Relaxed point defects in Sr3Sc4O9 (R3)

Each is one defect in a periodic cell, named by the atoms that it adds and removes. Nearby atoms may have rearranged, and its site needn't be the most stable one. Unless it was free, the lattice is the bulk crystal's, which may come from another functional.

Mg in place of one Sc atom (MgO36Sc15Sr12, charge -1), loosely relaxed in r2SCAN:
64
Lattice="-5.6702 -3.2737 7.8693 0 6.5474 7.8693 -5.6702 3.2737 -7.8693" pbc="T T T"
Sr -5.677 3.271 -3.964
Sr -8.64 1.554 -2.261
Sr -2.705 1.557 -2.273
Sr -5.674 6.713 -2.281
O -5.263 1.666 -2.012
O -7.28 3.725 -2.014
O -4.486 4.446 -2.019
Sc -5.672 3.279 -0.801
Sr -2.874 4.923 -0.051
Sr -5.632 0.031 -0.043
O -8.018 -0.105 0.734
O -2.396 -0.062 0.69
O -10.181 2.126 0.676
O -4.525 2.151 0.704
O -7.212 2.858 0.703
O -1.561 2.926 0.734
O -5.259 4.831 0.709
O -7.436 6.989 0.748
O -4.426 7.78 0.69
Sc -8.484 1.628 1.731
Sc -2.83 1.66 1.735
Sc -5.694 6.541 1.734
Sc -5.666 3.275 2.171
O -8.942 0.046 3.309
O -3.296 0.099 3.263
O -6.889 2.025 3.305
O -1.235 2.072 3.318
O -9.61 2.815 3.262
O -3.976 2.85 3.312
O -6.137 4.954 3.315
O -4.113 6.932 3.267
O -6.861 7.709 3.333
Sr -5.7 -0.091 3.9
Sr -2.743 4.943 3.901
Sr -8.567 4.985 3.904
Sc -8.525 1.647 4.668
Sc -2.838 1.622 4.67
Sc -5.656 6.562 4.672
Sr -5.673 3.286 5.544
O -4.444 1.063 5.849
O -5.512 -1.615 5.896
O -7.278 0.574 5.891
O -2.543 3.239 5.899
O -8.212 3.316 5.852
O -4.352 5.466 5.853
O -9.977 5.595 5.899
O -1.502 5.85 5.906
O -7.193 5.994 5.904
Sc -5.699 0.007 7.095
Sc -8.486 4.929 7.102
Sc -2.824 4.886 7.105
Sr -2.844 1.59 7.821
O -5.197 1.571 8.607
O -7.405 3.706 8.616
O -4.437 4.551 8.607
Sc -5.677 3.277 9.684
Sc -5.64 0.02 10.044
Sc -8.514 4.884 10.048
Sc -2.869 4.929 10.05
O -5.983 1.669 11.224
O -4.134 3.813 11.225
O -6.92 4.346 11.234
Mg -5.67 3.275 12.559
Sr -5.666 3.284 15.656

Mg in place of one Sc atom (MgO36Sc15Sr12, charge +1), loosely relaxed in r2SCAN:
64
Lattice="-5.6702 -3.2737 7.8693 0 6.5474 7.8693 -5.6702 3.2737 -7.8693" pbc="T T T"
Sr -5.623 3.246 -3.919
Sr -5.544 6.579 -2.292
Sr -2.762 1.713 -2.18
O -5.322 1.637 -1.957
O -7.154 3.867 -1.986
O -4.315 4.321 -1.999
Sr -8.453 1.708 -1.852
Sc -5.614 3.316 -0.772
Sr -5.574 0.098 -0.002
Sr -2.832 4.75 -0.034
Sr -8.444 4.875 -0.005
O -10.047 2.116 0.627
O -1.468 2.626 0.586
O -7.151 2.792 0.644
O -2.914 -0.226 0.701
O -4.42 2.288 0.67
O -5.274 4.905 0.679
O -7.966 -0.118 0.766
O -7.529 7.051 0.779
O -4.423 7.876 0.756
Sc -2.832 1.613 1.749
Sc -5.669 6.588 1.749
Sc -8.413 1.625 1.758
Sc -5.616 3.31 2.177
O -1.186 1.987 3.23
O -8.896 0.084 3.336
O -6.846 2.06 3.281
O -9.587 2.819 3.277
O -3.904 2.825 3.258
O -6.075 4.972 3.314
O -4.11 6.971 3.323
O -6.794 7.7 3.338
O -3.207 0.073 3.351
Sr -5.617 -0.025 3.912
Sr -2.799 4.949 3.906
Sr -8.492 4.998 3.901
Sc -8.44 1.682 4.667
Sc -2.758 1.655 4.677
Sc -5.646 6.53 4.725
Sr -5.702 3.231 5.67
O -5.319 -1.596 5.844
O -2.39 3.308 5.843
O -7.137 0.649 5.88
O -4.312 1.091 5.895
O -8.241 3.32 5.897
O -9.989 5.58 5.906
O -7.249 6.055 5.876
O -1.508 6.052 5.939
O -4.393 5.372 6.002
Sc -2.694 4.929 7.024
Sc -5.597 0.036 7.1
Sc -8.436 4.944 7.122
Sr -5.637 -3.182 7.848
O -6.233 4.156 8.077
O -5.225 1.483 8.606
O -7.514 3.61 8.662
Mg -5.753 3.022 9.752
Sc -5.592 -0.05 10.026
Sc -8.528 4.958 10.136
Sc -2.76 4.929 10.19
O -4.194 3.714 10.877
O -6.057 1.598 11.268
O -6.912 4.39 11.261
Sc -5.63 3.314 12.515

Mg in place of one Sc atom (MgO36Sc15Sr12, atomic moments summing to 0.9 μB), loosely relaxed in r2SCAN:
64
Lattice="-5.6702 -3.2737 7.8693 0 6.5474 7.8693 -5.6702 3.2737 -7.8693" pbc="T T T"
Sr -5.673 3.273 -3.968
Sr -8.597 1.593 -2.271
Sr -2.738 1.558 -2.254
Sr -5.686 6.673 -2.26
O -5.28 1.66 -2.017
O -7.26 3.753 -2.018
O -4.457 4.424 -2.016
Sc -5.667 3.278 -0.803
Sr -5.623 0.046 -0.038
Sr -8.485 4.864 -0.042
Sr -2.889 4.911 -0.03
O -8.007 -0.119 0.746
O -2.41 -0.057 0.684
O -10.179 2.111 0.673
O -4.505 2.172 0.691
O -7.204 2.83 0.692
O -1.549 2.93 0.737
O -5.283 4.835 0.695
O -7.427 7.009 0.74
O -4.416 7.777 0.685
Sc -8.467 1.618 1.733
Sc -2.827 1.67 1.736
Sc -5.7 6.537 1.735
Sc -5.665 3.278 2.163
O -8.922 0.035 3.321
O -3.282 0.097 3.267
O -6.888 2.026 3.303
O -1.232 2.082 3.322
O -9.607 2.798 3.263
O -3.981 2.839 3.309
O -6.136 4.954 3.309
O -4.112 6.933 3.27
O -6.86 7.705 3.33
Sr -5.685 -0.071 3.893
Sr -2.753 4.934 3.902
Sr -8.557 4.979 3.899
Sc -8.52 1.636 4.663
Sc -2.831 1.628 4.67
Sc -5.661 6.558 4.671
Sr -5.656 3.282 5.532
O -5.524 -1.624 5.908
O -7.244 0.585 5.893
O -4.426 1.043 5.859
O -2.554 3.246 5.898
O -8.223 3.311 5.866
O -4.358 5.471 5.865
O -9.975 5.609 5.91
O -1.501 5.851 5.91
O -7.204 5.992 5.903
Sc -5.682 0.026 7.123
Sc -8.468 4.932 7.124
Sc -2.831 4.883 7.112
O -5.174 1.563 8.624
O -7.397 3.696 8.63
O -4.438 4.55 8.626
Sc -5.667 3.268 9.697
Sc -5.638 0.016 10.056
Sc -8.514 4.88 10.056
Sc -2.859 4.937 10.051
O -5.979 1.666 11.239
O -4.128 3.808 11.238
O -6.906 4.348 11.239
Mg -5.675 3.271 12.561
Sr -5.685 3.267 15.679
